Relaxed surfaces of SrPbTe2 (I41/amd)

Miller indices refer to the conventional cell with roughly a = 6.6 Å, c = 13.2 Å. A slab's termination, or an adsorbate's site, needn't be the most stable one. Unless it was free, the lattice is the bulk crystal's, which may come from another functional.

A (100) slab (8 Pb, 8 Sr and 16 Te atoms), relaxed in r2SCAN+rVV10:
32
Lattice="6.5799 0 0 0 13.2078 0 0 0 25.2699" pbc="T T F"
Te 3.29 6.627 7.632
Te 0 9.883 7.632
Te 3.29 0.023 7.67
Te 0 3.279 7.67
Sr 3.29 3.344 7.788
Sr 0 13.166 7.788
Pb 0 6.68 7.877
Pb 3.29 9.829 7.877
Pb 3.29 0.015 10.785
Pb 0 3.287 10.785
Te 0 6.577 10.933
Sr 3.29 6.611 10.918
Sr 0 9.899 10.918
Te 3.29 9.932 10.933
Te 0 0.021 11.01
Te 3.29 3.281 11.01
Te 0 3.328 14.336
Te 3.29 6.625 14.26
Te 0 9.884 14.26
Te 3.29 13.181 14.336
Sr 0 0.007 14.352
Sr 3.29 3.295 14.352
Pb 0 6.619 14.485
Pb 3.29 9.891 14.485
Pb 3.29 0.076 17.393
Pb 0 3.226 17.393
Sr 3.29 6.562 17.482
Sr 0 9.948 17.482
Te 0 0.023 17.638
Te 3.29 3.279 17.638
Te 0 6.627 17.6
Te 3.29 9.883 17.6

A (001) slab (4 Pb, 4 Sr and 8 Te atoms), relaxed in r2SCAN+rVV10:
16
Lattice="6.5799 0 0 0 6.5799 0 0 0 25.3687" pbc="T T F"
Te 3.29 0 7.725
Te 0 3.29 7.668
Sr 0 0 7.799
Pb 3.29 3.29 7.922
Pb 3.29 0 10.912
Sr 0 3.29 10.957
Te 3.29 3.29 11.016
Te 0 0 11.064
Te 3.29 0 14.305
Te 0 3.29 14.353
Sr 3.29 3.29 14.412
Pb 0 0 14.457
Pb 0 3.29 17.446
Te 0 0 17.644
Sr 3.29 0 17.57
Te 3.29 3.29 17.7

A (105) slab (10 Pb, 10 Sr and 20 Te atoms), relaxed in r2SCAN+rVV10:
40
Lattice="6.5799 0 0 -3.29 17.7259 0 0 0 27.1025" pbc="T T F"
Te -0.004 3.59 7.654
Pb 3.284 3.476 7.996
Te 3.285 11.008 8.259
Sr -0.004 10.964 8.467
Te 3.285 0.586 8.968
Sr -0.004 0.688 9.018
Te -0.001 8.024 9.589
Pb 3.286 8.265 9.636
Te 3.287 15.358 10.213
Pb -0.004 15.442 10.49
Sr -0.005 4.881 10.587
Te 3.284 4.85 10.751
Sr 3.289 12.302 11.307
Te -0.001 12.287 11.409
Pb 3.288 1.888 11.962
Te -0.002 1.904 12.06
Pb -0.001 9.21 12.505
Te 3.287 9.218 12.582
Te -0.004 16.523 13.323
Sr 3.287 16.568 13.252
Te 0.004 6.168 13.779
Sr 3.293 6.123 13.851
Te 3.293 13.473 14.52
Pb 0.001 13.481 14.598
Te 3.292 3.061 15.042
Pb 0.002 3.077 15.141
Te 0.001 10.404 15.693
Sr 3.291 10.389 15.795
Te 0.006 0.115 16.352
Sr 3.295 0.085 16.515
Pb 0.004 7.25 16.612
Te 3.293 7.333 16.889
Pb 3.294 14.426 17.467
Te 0.001 14.667 17.513
Sr 3.294 4.277 18.084
Te 0.005 4.379 18.134
Sr 0.004 11.727 18.636
Te 3.295 11.683 18.843
Pb 0.006 1.489 19.106
Te 3.294 1.375 19.449

A (101) slab (6 Pb, 6 Sr and 12 Te atoms), relaxed in r2SCAN+rVV10:
24
Lattice="6.5799 0 0 -3.29 7.378 0 0 0 31.6243" pbc="T T F"
Te 3.29 1.556 7.672
Pb 0 1.644 7.973
Te 0 4.414 9.213
Sr 3.29 4.355 9.191
Sr 3.29 0.082 10.546
Te 0 0.044 10.608
Pb 0 3.042 12.074
Te 3.29 3.012 12.156
Te 0 5.93 13.558
Pb 3.29 5.916 13.678
Te 0 1.468 15.104
Sr 3.29 1.501 15.089
Sr 0 4.474 16.535
Te 3.29 4.507 16.52
Pb 0 0.059 17.946
Te 3.29 0.046 18.066
Pb 3.29 2.933 19.55
Te 0 2.963 19.468
Te 3.29 5.931 21.017
Sr 0 5.893 21.078
Sr 0 1.62 22.433
Te 3.29 1.561 22.411
Pb 3.29 4.332 23.651
Te 0 4.419 23.953
